Relaxed structures from a DFT study of H2O adsorbed on bare wurtzite ZnO(10-10)

They can include metastable forms and reference structures, such as a clean host or a free molecule. Learned potentials proposed many of the starting structures, and made any amorphous part.

A slab (H2O65Zn64), relaxed in r2SCAN+rVV10 with the first 64 atoms held:
131
Lattice="12.9027 0 0 0 10.3924 0 0 0 26" pbc="T T F"
O 1.611 1.972 5
O 4.837 1.972 5
O 8.062 1.972 5
O 11.288 1.972 5
O 1.611 7.168 5
O 4.837 7.168 5
O 8.062 7.168 5
O 11.288 7.168 5
Zn 1.607 0.163 5.344
Zn 4.833 0.163 5.344
Zn 8.059 0.163 5.344
Zn 11.284 0.163 5.344
Zn 1.607 5.359 5.344
Zn 4.833 5.359 5.344
Zn 8.059 5.359 5.344
Zn 11.284 5.359 5.344
Zn 3.224 2.578 5.815
Zn 6.45 2.578 5.815
Zn 9.675 2.578 5.815
Zn 12.901 2.578 5.815
Zn 3.224 7.774 5.815
Zn 6.45 7.774 5.815
Zn 9.675 7.774 5.815
Zn 12.901 7.774 5.815
O 3.22 4.541 5.964
O 6.446 4.541 5.964
O 9.671 4.541 5.964
O 12.897 4.541 5.964
O 3.22 9.737 5.964
O 6.446 9.737 5.964
O 9.671 9.737 5.964
O 12.897 9.737 5.964
O 0.003 1.941 7.765
O 3.228 1.941 7.765
O 6.454 1.941 7.765
O 9.68 1.941 7.765
O 0.003 7.137 7.765
O 3.228 7.137 7.765
O 6.454 7.137 7.765
O 9.68 7.137 7.765
Zn -0.001 5.179 7.878
Zn 3.225 5.179 7.878
Zn 6.45 5.179 7.878
Zn 9.676 5.179 7.878
Zn -0.001 10.376 7.878
Zn 3.225 10.376 7.878
Zn 6.45 10.376 7.878
Zn 9.676 10.376 7.878
Zn 1.616 2.556 8.675
Zn 4.841 2.556 8.675
Zn 8.067 2.556 8.675
Zn 11.293 2.556 8.675
Zn 1.616 7.752 8.675
Zn 4.841 7.752 8.675
Zn 8.067 7.752 8.675
Zn 11.293 7.752 8.675
O 1.612 4.53 8.758
O 4.838 4.53 8.758
O 8.064 4.53 8.758
O 11.289 4.53 8.758
O 1.612 9.726 8.758
O 4.838 9.726 8.758
O 8.064 9.726 8.758
O 11.289 9.726 8.758
O 1.616 1.933 10.559
O 4.839 1.933 10.56
O 8.063 1.931 10.559
O 11.291 1.933 10.556
Zn 1.61 5.165 10.636
Zn 4.838 5.154 10.645
Zn 8.067 5.163 10.638
Zn 11.289 5.163 10.629
O 1.597 7.136 10.565
O 4.842 7.128 10.561
O 8.085 7.134 10.565
O 11.292 7.129 10.552
Zn 1.617 10.347 10.64
Zn 4.84 10.349 10.642
Zn 8.063 10.345 10.642
Zn 11.29 10.349 10.638
Zn 0.002 2.564 11.441
Zn 3.227 2.586 11.437
Zn 6.452 2.585 11.437
Zn 9.678 2.562 11.44
Zn 3.222 7.773 11.434
Zn 6.464 7.77 11.44
O 9.685 4.524 11.545
O 12.896 4.526 11.545
Zn 9.704 7.789 11.475
Zn 12.877 7.792 11.472
O 6.45 9.73 11.55
O 9.678 9.749 11.549
O 0.002 9.752 11.549
O 3.219 4.544 11.556
O 6.456 4.543 11.554
O 3.228 9.732 11.551
O 6.449 1.94 13.348
O 3.225 1.948 13.351
O 9.692 1.938 13.361
O 12.892 1.945 13.363
Zn 0.021 5.203 13.439
Zn 9.651 5.197 13.443
O 3.226 7.141 13.351
O 6.462 7.14 13.357
O 9.7 7.148 13.355
O 12.888 7.154 13.354
Zn 3.216 5.179 13.508
Zn 6.457 5.177 13.508
Zn 9.705 10.342 13.503
Zn 12.879 10.349 13.5
Zn 3.226 10.373 13.497
Zn 6.455 10.365 13.496
Zn 1.602 7.97 13.939
Zn 8.067 2.743 13.964
Zn 1.611 2.758 13.966
Zn 4.841 2.765 13.964
Zn 11.289 2.763 13.982
Zn 4.844 7.96 13.96
Zn 8.088 7.957 13.967
O 1.593 4.568 14.324
O 4.836 4.573 14.317
O 8.078 4.554 14.31
O 11.291 4.591 14.336
Zn 11.289 7.87 14.306
O 11.295 9.738 14.336
O 1.611 9.776 14.313
O 4.839 9.768 14.315
O 8.07 9.77 14.311
H 11.266 5.659 15.424
O 11.203 6.582 15.877
H 11.87 6.624 16.567

A slab (H2O65Zn64), relaxed in r2SCAN+rVV10 with the first 64 atoms held:
131
Lattice="12.9027 0 0 0 10.3924 0 0 0 26" pbc="T T F"
O 1.611 1.972 5
O 4.837 1.972 5
O 8.062 1.972 5
O 11.288 1.972 5
O 1.611 7.168 5
O 4.837 7.168 5
O 8.062 7.168 5
O 11.288 7.168 5
Zn 1.607 0.163 5.344
Zn 4.833 0.163 5.344
Zn 8.059 0.163 5.344
Zn 11.284 0.163 5.344
Zn 1.607 5.359 5.344
Zn 4.833 5.359 5.344
Zn 8.059 5.359 5.344
Zn 11.284 5.359 5.344
Zn 3.224 2.578 5.815
Zn 6.45 2.578 5.815
Zn 9.675 2.578 5.815
Zn 12.901 2.578 5.815
Zn 3.224 7.774 5.815
Zn 6.45 7.774 5.815
Zn 9.675 7.774 5.815
Zn 12.901 7.774 5.815
O 3.22 4.541 5.964
O 6.446 4.541 5.964
O 9.671 4.541 5.964
O 12.897 4.541 5.964
O 3.22 9.737 5.964
O 6.446 9.737 5.964
O 9.671 9.737 5.964
O 12.897 9.737 5.964
O 0.003 1.941 7.765
O 3.228 1.941 7.765
O 6.454 1.941 7.765
O 9.68 1.941 7.765
O 0.003 7.137 7.765
O 3.228 7.137 7.765
O 6.454 7.137 7.765
O 9.68 7.137 7.765
Zn -0.001 5.179 7.878
Zn 3.225 5.179 7.878
Zn 6.45 5.179 7.878
Zn 9.676 5.179 7.878
Zn -0.001 10.376 7.878
Zn 3.225 10.376 7.878
Zn 6.45 10.376 7.878
Zn 9.676 10.376 7.878
Zn 1.616 2.556 8.675
Zn 4.841 2.556 8.675
Zn 8.067 2.556 8.675
Zn 11.293 2.556 8.675
Zn 1.616 7.752 8.675
Zn 4.841 7.752 8.675
Zn 8.067 7.752 8.675
Zn 11.293 7.752 8.675
O 1.612 4.53 8.758
O 4.838 4.53 8.758
O 8.064 4.53 8.758
O 11.289 4.53 8.758
O 1.612 9.726 8.758
O 4.838 9.726 8.758
O 8.064 9.726 8.758
O 11.289 9.726 8.758
O 1.596 1.938 10.565
O 4.838 1.932 10.561
O 8.084 1.94 10.565
O 11.291 1.933 10.552
Zn 1.616 5.149 10.642
Zn 4.839 5.153 10.642
Zn 8.062 5.151 10.64
Zn 11.291 5.153 10.638
O 1.618 7.127 10.559
O 4.841 7.129 10.56
O 8.064 7.129 10.56
O 11.292 7.129 10.557
Zn 1.611 10.359 10.638
Zn 4.841 10.351 10.645
Zn 8.069 10.362 10.636
Zn 11.292 10.359 10.629
Zn 3.216 2.574 11.44
Zn 6.459 2.577 11.434
Zn 0.003 7.758 11.44
Zn 3.228 7.781 11.437
Zn 6.453 7.782 11.437
Zn 9.679 7.76 11.441
Zn 9.706 2.596 11.472
Zn 12.878 2.592 11.475
O 3.229 4.533 11.55
O 0.001 4.552 11.549
O 9.677 4.556 11.548
O 9.685 9.723 11.545
O 12.896 9.72 11.545
O 6.451 4.536 11.551
O 3.223 9.739 11.554
O 6.46 9.74 11.556
O 3.231 7.136 13.348
Zn 0.029 0.001 13.444
Zn 9.659 0.007 13.439
O 3.219 1.943 13.358
O 6.454 1.945 13.351
O 9.695 1.958 13.354
O 12.883 1.952 13.354
O 6.455 7.143 13.351
O 9.692 7.142 13.363
O 12.891 7.134 13.361
Zn 12.877 5.146 13.502
Zn 3.224 5.168 13.496
Zn 6.454 5.176 13.497
Zn 9.704 5.154 13.5
Zn 3.223 10.373 13.508
Zn 6.463 10.375 13.508
Zn 8.078 2.774 13.94
Zn 1.591 2.761 13.967
Zn 4.837 2.763 13.96
Zn 1.614 7.939 13.963
Zn 4.84 7.961 13.964
Zn 8.07 7.953 13.966
Zn 11.295 7.96 13.983
Zn 11.294 2.673 14.306
O 11.288 4.541 14.335
O 1.61 4.574 14.311
O 4.841 4.571 14.315
O 8.069 4.58 14.313
O 1.602 9.75 14.31
O 4.844 9.769 14.317
O 8.086 9.764 14.323
O 11.291 9.788 14.337
H 11.324 0.466 15.424
O 11.39 1.388 15.878
H 10.723 1.431 16.569
